Relaxed surfaces of FeMn2AlGa2 (Cmmm)

Miller indices refer to the conventional cell with roughly a = 3.9 Å, b = 11.5 Å, c = 3.7 Å. A slab's termination, or an adsorbate's site, needn't be the most stable one. Unless it was free, the lattice is the bulk crystal's, which may come from another functional.

A (010) slab (4 Al, 4 Fe, 8 Ga and 8 Mn atoms), relaxed in r2SCAN:
24
Lattice="3.8168 0 0 0 7.3923 0 0 0 23.8927" pbc="T T F"
Mn 1.908 0 7.098
Ga 0 1.848 7.082
Mn 1.908 3.696 7.098
Ga 0 5.544 7.082
Fe 0 0 9.048
Al 1.908 1.848 9.013
Fe 0 3.696 9.048
Al 1.908 5.544 9.013
Mn 1.908 0 10.951
Ga 0 1.848 10.955
Mn 1.908 3.696 10.951
Ga 0 5.544 10.955
Mn 0 0 12.942
Ga 1.908 1.848 12.938
Mn 0 3.696 12.942
Ga 1.908 5.544 12.938
Fe 1.908 0 14.844
Fe 1.908 3.696 14.844
Al 0 1.848 14.879
Al 0 5.544 14.879
Mn 0 0 16.795
Ga 1.908 1.848 16.811
Mn 0 3.696 16.795
Ga 1.908 5.544 16.811

A (010) slab with H added as an adsorbate (8 Al, 8 Fe, 16 Ga, 1 H and 16 Mn atoms, net moment 0.2 μB), relaxed in r2SCAN with the first 24 atoms held:
49
Lattice="-7.6336 0 0 -3.8168 -7.3923 0 0 0 23.8927" pbc="T T F"
Ga -7.634 -5.544 5.832
Ga -3.817 -5.544 5.832
Mn -5.725 -3.696 5.848
Mn -1.908 -3.696 5.848
Ga -7.634 -1.848 5.832
Ga -3.817 -1.848 5.832
Mn -5.725 0 5.848
Mn -1.908 0 5.848
Al -9.542 -5.544 7.763
Al -5.725 -5.544 7.763
Fe -7.634 -3.696 7.798
Fe -3.817 -3.696 7.798
Al -5.725 -1.848 7.763
Al -1.908 -1.848 7.763
Fe -3.817 0 7.798
Fe 0 0 7.798
Ga -7.634 -5.544 9.705
Ga -3.817 -5.544 9.705
Mn -5.725 -3.696 9.701
Mn -1.908 -3.696 9.701
Ga -7.634 -1.848 9.705
Ga -3.817 -1.848 9.705
Mn -5.725 0 9.701
Mn -1.908 0 9.701
Mn -11.448 -7.39 11.702
Mn -7.646 -7.387 11.706
Ga -9.545 -5.548 11.701
Ga -5.724 -5.545 11.673
Mn -7.633 -3.695 11.688
Mn -3.815 -3.702 11.684
Ga -5.72 -1.849 11.682
Ga -1.917 -1.847 11.687
Al -7.611 -5.521 13.617
Al -3.832 -5.544 13.626
Fe -5.713 -3.696 13.579
Fe -1.91 -3.697 13.578
Al -7.626 -1.856 13.605
Al -3.824 -1.872 13.634
Fe -5.729 -0.001 13.629
Fe -1.93 -0.009 13.585
Ga -9.514 -5.525 15.502
Ga -5.75 -5.546 15.536
Mn -7.575 -3.644 15.522
Ga -1.923 -1.88 15.539
Mn -0.05 -0.051 15.507
Mn -3.802 -0.005 15.531
Mn -3.836 -3.735 15.588
Ga -5.706 -1.846 15.59
H -2.85 -4.839 16.707

A (010) slab with H added as an adsorbate (8 Al, 8 Fe, 16 Ga, 1 H and 16 Mn atoms, net moment 0.2 μB), relaxed in r2SCAN with the first 24 atoms held:
49
Lattice="-7.6336 0 0 -3.8168 -7.3923 0 0 0 23.8927" pbc="T T F"
Ga -7.634 -5.544 5.832
Ga -3.817 -5.544 5.832
Mn -5.725 -3.696 5.848
Mn -1.908 -3.696 5.848
Ga -7.634 -1.848 5.832
Ga -3.817 -1.848 5.832
Mn -5.725 0 5.848
Mn -1.908 0 5.848
Al -9.542 -5.544 7.763
Al -5.725 -5.544 7.763
Fe -7.634 -3.696 7.798
Fe -3.817 -3.696 7.798
Al -5.725 -1.848 7.763
Al -1.908 -1.848 7.763
Fe -3.817 0 7.798
Fe 0 0 7.798
Ga -7.634 -5.544 9.705
Ga -3.817 -5.544 9.705
Mn -5.725 -3.696 9.701
Mn -1.908 -3.696 9.701
Ga -7.634 -1.848 9.705
Ga -3.817 -1.848 9.705
Mn -5.725 0 9.701
Mn -1.908 0 9.701
Ga -5.725 -5.553 11.685
Ga -9.542 -5.541 11.693
Mn -7.632 -3.696 11.692
Mn -3.818 -3.696 11.692
Ga -1.908 -1.851 11.693
Ga -5.725 -1.84 11.685
Mn -3.817 0 11.689
Mn 0 0 11.689
Fe -9.542 -7.383 13.578
Al -7.611 -5.552 13.634
Al -3.84 -5.552 13.634
Fe -5.725 -3.696 13.55
Fe -1.908 -3.696 13.609
Al -7.611 -1.84 13.634
Al -3.84 -1.84 13.634
Fe -1.908 -0.01 13.578
H -5.725 -3.696 15.27
Mn -7.605 -3.696 15.526
Mn -3.845 -3.696 15.526
Mn -3.817 0 15.522
Mn 0 0 15.522
Ga -9.542 -5.543 15.553
Ga -1.908 -1.849 15.553
Ga -5.725 -5.675 15.724
Ga -5.725 -1.718 15.724

A (010) slab (8 Al, 8 Fe, 16 Ga and 16 Mn atoms, net moment 0.1 μB), relaxed in r2SCAN with the first 24 atoms held:
48
Lattice="-7.6336 0 0 -3.8168 -7.3923 0 0 0 23.8927" pbc="T T F"
Ga -7.634 -5.544 5.832
Ga -3.817 -5.544 5.832
Mn -5.725 -3.696 5.848
Mn -1.908 -3.696 5.848
Ga -7.634 -1.848 5.832
Ga -3.817 -1.848 5.832
Mn -5.725 0 5.848
Mn -1.908 0 5.848
Al -9.542 -5.544 7.763
Al -5.725 -5.544 7.763
Fe -7.634 -3.696 7.798
Fe -3.817 -3.696 7.798
Al -5.725 -1.848 7.763
Al -1.908 -1.848 7.763
Fe -3.817 0 7.798
Fe 0 0 7.798
Ga -7.634 -5.544 9.705
Ga -3.817 -5.544 9.705
Mn -5.725 -3.696 9.701
Mn -1.908 -3.696 9.701
Ga -7.634 -1.848 9.705
Ga -3.817 -1.848 9.705
Mn -5.725 0 9.701
Mn -1.908 0 9.701
Mn -7.634 -7.391 11.695
Ga -9.544 -5.544 11.687
Ga -5.727 -5.544 11.687
Mn -7.635 -3.696 11.692
Mn -3.818 -3.696 11.691
Ga -5.727 -1.848 11.688
Ga -1.91 -1.848 11.689
Mn -0.002 0 11.695
Al -7.637 -5.543 13.63
Al -3.818 -5.543 13.63
Fe -5.726 -3.698 13.591
Fe -1.912 -3.696 13.59
Al -7.635 -1.849 13.631
Al -3.82 -1.849 13.631
Fe -5.726 0 13.595
Fe -1.912 0 13.597
Mn -7.638 -3.696 15.547
Mn -3.821 -0.001 15.55
Mn -0.001 -0.002 15.55
Ga -9.545 -5.541 15.558
Ga -5.729 -5.541 15.559
Mn -3.818 -3.698 15.551
Ga -5.727 -1.853 15.562
Ga -1.912 -1.852 15.562
